Relaxed surfaces of NiGa2O4 (P4122)

Miller indices refer to the conventional cell with roughly a = 5.8 Å, c = 8.2 Å. A slab's termination, or an adsorbate's site, needn't be the most stable one. Unless it was free, the lattice is the bulk crystal's, which may come from another functional.

A (110) slab (32 Ga, 16 Ni and 64 O atoms), relaxed in r2SCAN:
112
Lattice="8.2485 0 0 0 8.2627 0 0 0 30.5617" pbc="T T F"
O 7.676 0.982 7.747
Ga 5.887 0.475 7.774
O 4.249 1.181 7.875
O 2.011 7.274 7.923
O 6.038 3.22 7.986
O 4.235 5.057 7.989
O 6.233 7.006 7.954
Ni 2.221 0.879 8.072
O 2.282 2.825 8.142
Ni 0.065 7.185 8.057
Ga 4.116 3.163 8.159
Ga 6.16 5.111 8.182
O 8.041 5.226 8.182
Ga 3.066 6.176 8.939
Ga 7.281 2.276 9.021
Ga 2.074 3.052 10.05
Ni 4.106 1.003 10.093
O 6.169 1.027 10.061
O 2.072 1.059 10.076
O 4.079 3.045 10.107
O 0.118 3.189 10.138
O 2.018 5.059 10.078
Ga 0.053 5.21 10.064
O 6.241 5.161 10.13
O 4.144 7.233 10.127
Ni 6.197 7.192 10.103
O 8.221 7.179 10.084
Ga 5.148 4.113 11.194
Ga 1.032 8.243 11.161
O 2.059 3.085 12.047
O 0.027 5.149 12.05
O 4.211 0.921 12.125
Ga 6.192 1.042 12.107
Ga 4.113 7.18 12.1
O 6.106 7.317 12.129
O 8.16 1.042 12.238
O 6.217 2.976 12.188
Ni 0.02 3.114 12.183
Ni 2.066 5.12 12.157
O 4.102 5.242 12.206
O 2.145 7.19 12.246
Ga 3.087 2.031 13.176
Ga 7.233 6.201 13.173
O 6.27 1.032 14.126
O 4.044 7.198 14.123
O 1.98 0.925 14.229
O 0.001 3.002 14.212
Ni 6.195 3.095 14.209
Ni 4.123 5.134 14.215
O 2.067 5.225 14.205
O 0.085 7.307 14.234
Ga 8.246 1.049 14.254
O 4.134 3.092 14.293
O 6.188 5.136 14.288
Ga 2.067 7.177 14.251
Ga 5.155 8.246 15.22
Ga 1.038 4.115 15.282
O 0.005 1.005 16.214
Ga 6.196 5.18 16.248
O 2.059 7.223 16.21
Ni 2.07 1.003 16.288
O 4.126 1.093 16.297
Ga 4.126 3.045 16.251
O 6.108 3.176 16.269
O 4.213 5.056 16.273
O 6.192 7.133 16.29
Ni 8.247 7.226 16.293
O 2.149 3.067 16.379
O 8.171 5.164 16.376
Ga 7.208 2.069 17.33
Ga 3.106 6.162 17.327
Ni 4.127 0.988 18.345
O 2.091 1.111 18.296
O 4.048 3.058 18.257
O 6.282 5.173 18.264
O 8.224 7.107 18.315
Ni 6.173 7.245 18.319
Ga 2.08 3.049 18.403
O 0.087 3.185 18.373
O 1.982 5.052 18.378
Ga 0.001 5.174 18.395
O 6.166 1.018 18.452
O 4.134 7.216 18.456
Ga 5.161 4.112 19.341
Ga 1.046 8.244 19.308
O 4.175 0.927 20.424
O 8.201 1.03 20.372
Ga 6.14 1.078 20.439
O 6.22 3.048 20.419
O 2.049 3.102 20.375
Ni 8.244 3.061 20.399
Ni 2.087 5.135 20.41
O 0.024 5.158 20.441
O 4.122 5.19 20.426
O 2.114 7.176 20.396
O 6.075 7.32 20.364
Ga 4.119 7.183 20.452
Ga 7.16 6.407 21.481
Ga 3.128 2.045 21.563
Ga 0.033 0.98 22.32
O 6.4 1.094 22.32
Ga 2.077 7.295 22.344
Ni 6.128 3.054 22.445
Ni 3.973 5.01 22.43
O 3.911 6.957 22.36
O 1.959 0.926 22.514
O 8.209 2.875 22.548
O 0.155 7.351 22.517
O 4.182 3.142 22.579
O 1.945 5.313 22.627
Ga 0.307 4.606 22.728
O 6.766 5.114 22.756

A (110) slab with OH added as an adsorbate (32 Ga, 1 H, 16 Ni and 65 O atoms, net moment 1 μB), relaxed in r2SCAN with the first 57 atoms held:
114
Lattice="8.2485 0 0 0 8.2627 0 0 0 30.5617" pbc="T T F"
Ga 5.887 0.475 6.524
O 7.676 0.982 6.497
O 4.249 1.181 6.625
O 6.038 3.22 6.736
O 4.235 5.057 6.739
O 6.233 7.006 6.704
O 2.011 7.274 6.673
Ni 2.221 0.879 6.822
Ni 0.065 7.185 6.807
O 2.282 2.825 6.892
Ga 4.116 3.163 6.909
Ga 6.16 5.111 6.932
O 8.041 5.226 6.932
Ga 3.066 6.176 7.689
Ga 7.281 2.276 7.771
Ni 4.106 1.003 8.843
O 6.169 1.027 8.811
O 2.072 1.059 8.826
Ga 2.074 3.052 8.8
O 2.018 5.059 8.828
Ga 0.053 5.21 8.814
O 8.221 7.179 8.834
O 4.079 3.045 8.857
O 0.118 3.189 8.888
O 6.241 5.161 8.88
O 4.144 7.233 8.877
Ni 6.197 7.192 8.853
Ga 5.148 4.113 9.944
Ga 1.032 8.243 9.911
O 2.059 3.085 10.797
O 0.027 5.149 10.8
Ga 4.113 7.18 10.85
O 4.211 0.921 10.875
Ga 6.192 1.042 10.857
O 6.217 2.976 10.938
Ni 0.02 3.114 10.933
Ni 2.066 5.12 10.907
O 6.106 7.317 10.879
O 8.16 1.042 10.988
O 4.102 5.242 10.956
O 2.145 7.19 10.996
Ga 3.087 2.031 11.926
Ga 7.233 6.201 11.923
O 6.27 1.032 12.876
O 4.044 7.198 12.873
O 1.98 0.925 12.979
Ga 8.246 1.049 13.004
O 0.001 3.002 12.962
O 4.134 3.092 13.043
Ni 6.195 3.095 12.959
Ni 4.123 5.134 12.965
O 6.188 5.136 13.038
O 2.067 5.225 12.955
Ga 2.067 7.177 13.001
O 0.085 7.307 12.984
Ga 1.038 4.115 14.032
Ga 5.155 8.246 13.97
O 0.006 1.006 14.96
Ni 2.069 1.002 15.041
Ga 4.125 3.044 15.001
O 6.107 3.175 15.018
O 4.209 5.055 15.021
Ga 6.186 5.184 14.996
O 6.186 7.136 15.048
O 2.062 7.223 14.962
Ni 8.243 7.233 15.04
O 4.125 1.092 15.051
O 2.151 3.065 15.128
O 8.167 5.168 15.12
Ga 7.213 2.071 16.075
Ga 3.107 6.162 16.084
O 4.052 3.052 17.011
O 6.264 5.176 17.002
Ni 4.123 0.979 17.096
O 2.09 1.11 17.055
O 0.096 3.177 17.112
O 1.991 5.049 17.126
Ga 0.004 5.181 17.116
O 8.216 7.129 17.051
Ni 6.17 7.237 17.088
O 6.167 1.01 17.195
Ga 2.084 3.052 17.156
O 4.136 7.21 17.227
Ga 5.146 4.128 18.089
Ga 1.035 8.248 18.064
O 8.18 1.044 19.136
O 6.234 3.046 19.14
O 2.076 3.083 19.138
O 0.005 5.152 19.064
O 4.196 0.912 19.182
Ga 6.153 1.064 19.155
Ni 0.017 3.106 19.152
Ni 2.04 5.121 19.192
O 4.113 5.189 19.197
O 2.094 7.184 19.158
Ga 4.116 7.17 19.232
O 6.092 7.312 19.184
Ga 7.225 6.26 20.194
Ga 3.167 2.037 20.31
Ga 0.045 1.001 21.062
O 6.361 1.253 21.086
O 3.855 6.952 21.141
Ga 2.015 7.247 21.103
O 8.135 2.941 21.234
Ni 6.247 3.093 21.15
Ni 3.952 5.019 21.199
O 1.952 0.938 21.258
O 4.34 3.148 21.267
O 1.855 5.256 21.284
O 0.087 7.365 21.262
O 6.685 4.998 21.461
Ga 0.304 4.58 22.084
O 0.448 4.638 23.853
H 7.847 4.738 24.289

A (110) slab (32 Ga, 16 Ni and 64 O atoms, net moment 2 μB), relaxed in r2SCAN with the first 57 atoms held:
112
Lattice="8.2485 0 0 0 8.2627 0 0 0 30.5617" pbc="T T F"
Ga 5.887 0.475 6.524
O 7.676 0.982 6.497
O 4.249 1.181 6.625
O 6.038 3.22 6.736
O 4.235 5.057 6.739
O 6.233 7.006 6.704
O 2.011 7.274 6.673
Ni 2.221 0.879 6.822
Ni 0.065 7.185 6.807
O 2.282 2.825 6.892
Ga 4.116 3.163 6.909
Ga 6.16 5.111 6.932
O 8.041 5.226 6.932
Ga 3.066 6.176 7.689
Ga 7.281 2.276 7.771
Ni 4.106 1.003 8.843
O 6.169 1.027 8.811
O 2.072 1.059 8.826
Ga 2.074 3.052 8.8
O 2.018 5.059 8.828
Ga 0.053 5.21 8.814
O 8.221 7.179 8.834
O 4.079 3.045 8.857
O 0.118 3.189 8.888
O 6.241 5.161 8.88
O 4.144 7.233 8.877
Ni 6.197 7.192 8.853
Ga 5.148 4.113 9.944
Ga 1.032 8.243 9.911
O 2.059 3.085 10.797
O 0.027 5.149 10.8
Ga 4.113 7.18 10.85
O 4.211 0.921 10.875
Ga 6.192 1.042 10.857
O 6.217 2.976 10.938
Ni 0.02 3.114 10.933
Ni 2.066 5.12 10.907
O 6.106 7.317 10.879
O 8.16 1.042 10.988
O 4.102 5.242 10.956
O 2.145 7.19 10.996
Ga 3.087 2.031 11.926
Ga 7.233 6.201 11.923
O 6.27 1.032 12.876
O 4.044 7.198 12.873
O 1.98 0.925 12.979
Ga 8.246 1.049 13.004
O 0.001 3.002 12.962
O 4.134 3.092 13.043
Ni 6.195 3.095 12.959
Ni 4.123 5.134 12.965
O 6.188 5.136 13.038
O 2.067 5.225 12.955
Ga 2.067 7.177 13.001
O 0.085 7.307 12.984
Ga 1.038 4.115 14.032
Ga 5.155 8.246 13.97
O 0.006 1.005 14.96
Ni 2.069 1.001 15.04
O 4.123 1.094 15.046
Ga 4.125 3.046 14.999
O 6.108 3.175 15.019
O 4.21 5.056 15.023
Ga 6.192 5.184 14.997
O 6.188 7.135 15.047
O 2.061 7.222 14.962
Ni 8.244 7.229 15.04
O 2.15 3.065 15.128
O 8.17 5.165 15.125
Ga 7.213 2.071 16.075
Ga 3.105 6.161 16.085
O 4.048 3.053 17.007
O 6.272 5.175 17.006
Ni 4.126 0.984 17.088
O 2.087 1.109 17.055
O 0.094 3.178 17.117
O 1.985 5.05 17.134
Ga 0.002 5.181 17.136
O 8.219 7.123 17.052
Ni 6.177 7.236 17.089
O 6.171 1.006 17.191
Ga 2.08 3.051 17.152
O 4.139 7.219 17.212
Ga 5.148 4.126 18.084
Ga 1.032 8.244 18.06
O 8.186 1.048 19.135
O 6.23 3.028 19.123
O 2.068 3.083 19.135
O 0.013 5.142 19.107
O 2.098 7.181 19.149
O 4.197 0.92 19.166
Ga 6.157 1.051 19.157
Ni 0.009 3.106 19.152
Ni 2.066 5.118 19.194
O 4.099 5.202 19.157
Ga 4.133 7.178 19.206
O 6.11 7.313 19.185
Ga 7.174 6.191 20.25
Ga 3.163 2.034 20.291
Ga 0.026 0.979 21.05
O 6.389 1.266 21.095
Ni 6.202 3.117 21.128
O 3.881 7.034 21.113
Ga 2.034 7.26 21.079
O 8.122 3.027 21.213
Ni 4.142 5.088 21.17
O 1.922 0.954 21.266
O 4.317 3.127 21.255
O 6.18 5.004 21.288
O 2.037 5.227 21.29
O 0.1 7.317 21.261
Ga 0.695 4.375 22.213

A (110) slab (32 Ga, 16 Ni and 64 O atoms), relaxed in HSE06+D4 with the first 57 atoms held:
112
Lattice="8.2485 0 0 0 8.2627 0 0 0 30.5617" pbc="T T F"
Ga 5.887 0.475 6.524
O 7.676 0.982 6.497
O 4.249 1.181 6.625
O 6.038 3.22 6.736
O 4.235 5.057 6.739
O 6.233 7.006 6.704
O 2.011 7.274 6.673
Ni 2.221 0.879 6.822
Ni 0.065 7.185 6.807
O 2.282 2.825 6.892
Ga 4.116 3.163 6.909
Ga 6.16 5.111 6.932
O 8.041 5.226 6.932
Ga 3.066 6.176 7.689
Ga 7.281 2.276 7.771
Ni 4.106 1.003 8.843
O 6.169 1.027 8.811
O 2.072 1.059 8.826
Ga 2.074 3.052 8.8
O 2.018 5.059 8.828
Ga 0.053 5.21 8.814
O 8.221 7.179 8.834
O 4.079 3.045 8.857
O 0.118 3.189 8.888
O 6.241 5.161 8.88
O 4.144 7.233 8.877
Ni 6.197 7.192 8.853
Ga 5.148 4.113 9.944
Ga 1.032 8.243 9.911
O 2.059 3.085 10.797
O 0.027 5.149 10.8
Ga 4.113 7.18 10.85
O 4.211 0.921 10.875
Ga 6.192 1.042 10.857
O 6.217 2.976 10.938
Ni 0.02 3.114 10.933
Ni 2.066 5.12 10.907
O 6.106 7.317 10.879
O 8.16 1.042 10.988
O 4.102 5.242 10.956
O 2.145 7.19 10.996
Ga 3.087 2.031 11.926
Ga 7.233 6.201 11.923
O 6.27 1.032 12.876
O 4.044 7.198 12.873
O 1.98 0.925 12.979
Ga 8.246 1.049 13.004
O 0.001 3.002 12.962
O 4.134 3.092 13.043
Ni 6.195 3.095 12.959
Ni 4.123 5.134 12.965
O 6.188 5.136 13.038
O 2.067 5.225 12.955
Ga 2.067 7.177 13.001
O 0.085 7.307 12.984
Ga 1.038 4.115 14.032
Ga 5.155 8.246 13.97
O 2.059 7.223 14.945
O 0.004 1.004 14.95
Ni 2.072 1.004 15.016
O 4.125 1.099 15.021
Ga 4.128 3.046 14.983
O 6.105 3.178 15.009
O 4.217 5.055 15.013
Ga 6.193 5.18 14.98
O 6.192 7.128 15.013
Ni 8.244 7.225 15.023
O 2.154 3.068 15.104
O 8.167 5.164 15.1
Ga 7.206 2.07 16.048
Ga 3.107 6.161 16.045
O 2.092 1.117 17.013
O 4.044 3.061 16.97
O 6.288 5.171 16.98
O 8.223 7.098 17.035
Ni 6.173 7.243 17.029
Ni 4.124 0.99 17.055
Ga 2.081 3.05 17.105
O 0.091 3.189 17.063
O 1.978 5.051 17.07
Ga 0.003 5.171 17.095
O 6.164 1.015 17.153
O 4.134 7.218 17.157
Ga 5.161 4.113 18.04
Ga 1.046 8.243 17.998
O 8.197 1.026 19.046
O 4.176 0.927 19.119
Ga 6.133 1.078 19.124
O 6.218 3.042 19.095
O 2.047 3.106 19.063
Ni 8.24 3.051 19.072
Ni 2.091 5.138 19.088
O 0.028 5.153 19.141
O 4.127 5.196 19.109
O 2.118 7.177 19.071
Ga 4.12 7.184 19.14
O 6.068 7.324 19.06
Ga 3.126 2.05 20.239
Ga 7.161 6.414 20.156
Ga 0.034 0.981 20.983
O 6.41 1.09 20.995
O 3.897 6.962 21.038
Ga 2.072 7.301 21.007
Ni 6.128 3.038 21.123
Ni 3.959 5.02 21.114
O 1.954 0.927 21.174
O 8.209 2.876 21.215
O 4.179 3.148 21.246
O 0.158 7.356 21.173
O 1.934 5.318 21.298
Ga 0.303 4.607 21.369
O 6.771 5.121 21.422

A (110) slab with OH added as an adsorbate (32 Ga, 1 H, 16 Ni and 65 O atoms, net moment 1 μB), relaxed in HSE06+D4 with the first 57 atoms held:
114
Lattice="8.2485 0 0 0 8.2627 0 0 0 30.5617" pbc="T T F"
Ga 5.887 0.475 6.524
O 7.676 0.982 6.497
O 4.249 1.181 6.625
O 6.038 3.22 6.736
O 4.235 5.057 6.739
O 6.233 7.006 6.704
O 2.011 7.274 6.673
Ni 2.221 0.879 6.822
Ni 0.065 7.185 6.807
O 2.282 2.825 6.892
Ga 4.116 3.163 6.909
Ga 6.16 5.111 6.932
O 8.041 5.226 6.932
Ga 3.066 6.176 7.689
Ga 7.281 2.276 7.771
Ni 4.106 1.003 8.843
O 6.169 1.027 8.811
O 2.072 1.059 8.826
Ga 2.074 3.052 8.8
O 2.018 5.059 8.828
Ga 0.053 5.21 8.814
O 8.221 7.179 8.834
O 4.079 3.045 8.857
O 0.118 3.189 8.888
O 6.241 5.161 8.88
O 4.144 7.233 8.877
Ni 6.197 7.192 8.853
Ga 5.148 4.113 9.944
Ga 1.032 8.243 9.911
O 2.059 3.085 10.797
O 0.027 5.149 10.8
Ga 4.113 7.18 10.85
O 4.211 0.921 10.875
Ga 6.192 1.042 10.857
O 6.217 2.976 10.938
Ni 0.02 3.114 10.933
Ni 2.066 5.12 10.907
O 6.106 7.317 10.879
O 8.16 1.042 10.988
O 4.102 5.242 10.956
O 2.145 7.19 10.996
Ga 3.087 2.031 11.926
Ga 7.233 6.201 11.923
O 6.27 1.032 12.876
O 4.044 7.198 12.873
O 1.98 0.925 12.979
Ga 8.246 1.049 13.004
O 0.001 3.002 12.962
O 4.134 3.092 13.043
Ni 6.195 3.095 12.959
Ni 4.123 5.134 12.965
O 6.188 5.136 13.038
O 2.067 5.225 12.955
Ga 2.067 7.177 13.001
O 0.085 7.307 12.984
Ga 1.038 4.115 14.032
Ga 5.155 8.246 13.97
O 0.005 1.006 14.946
O 2.062 7.224 14.949
Ni 2.07 1.003 15.021
O 4.124 1.097 15.024
Ga 4.126 3.045 14.984
O 6.104 3.177 15.009
O 4.212 5.054 15.012
Ga 6.184 5.183 14.979
O 6.186 7.13 15.021
Ni 8.241 7.233 15.02
O 2.156 3.065 15.103
O 8.162 5.168 15.094
Ga 7.212 2.073 16.043
Ga 3.108 6.161 16.054
O 2.09 1.116 17.024
O 4.048 3.053 16.977
O 6.269 5.175 16.968
O 8.215 7.123 17.021
Ni 6.17 7.235 17.049
Ni 4.12 0.98 17.056
O 6.165 1.009 17.144
Ga 2.085 3.053 17.112
O 0.101 3.179 17.055
O 1.988 5.046 17.072
Ga 0.005 5.18 17.07
O 4.136 7.212 17.18
Ga 5.147 4.128 18.037
Ga 1.034 8.248 18.007
O 0.008 5.148 19.005
O 4.199 0.909 19.127
O 8.173 1.044 19.065
Ga 6.148 1.067 19.088
O 6.233 3.043 19.07
Ni 0.016 3.103 19.079
O 2.077 3.084 19.082
Ni 2.042 5.123 19.124
O 4.118 5.194 19.13
O 2.096 7.185 19.086
O 6.089 7.316 19.132
Ga 4.118 7.169 19.169
Ga 7.225 6.26 20.114
Ga 3.17 2.037 20.239
Ga 0.045 0.998 20.977
O 6.364 1.266 21.011
Ga 2.011 7.251 21.019
Ni 6.252 3.088 21.07
Ni 3.946 5.023 21.13
O 3.843 6.956 21.069
O 1.945 0.939 21.172
O 8.12 2.933 21.164
O 4.352 3.142 21.183
O 1.846 5.262 21.209
O 0.086 7.368 21.172
O 6.691 4.985 21.368
Ga 0.304 4.576 21.989
O 0.439 4.63 23.758
H 7.844 4.71 24.203
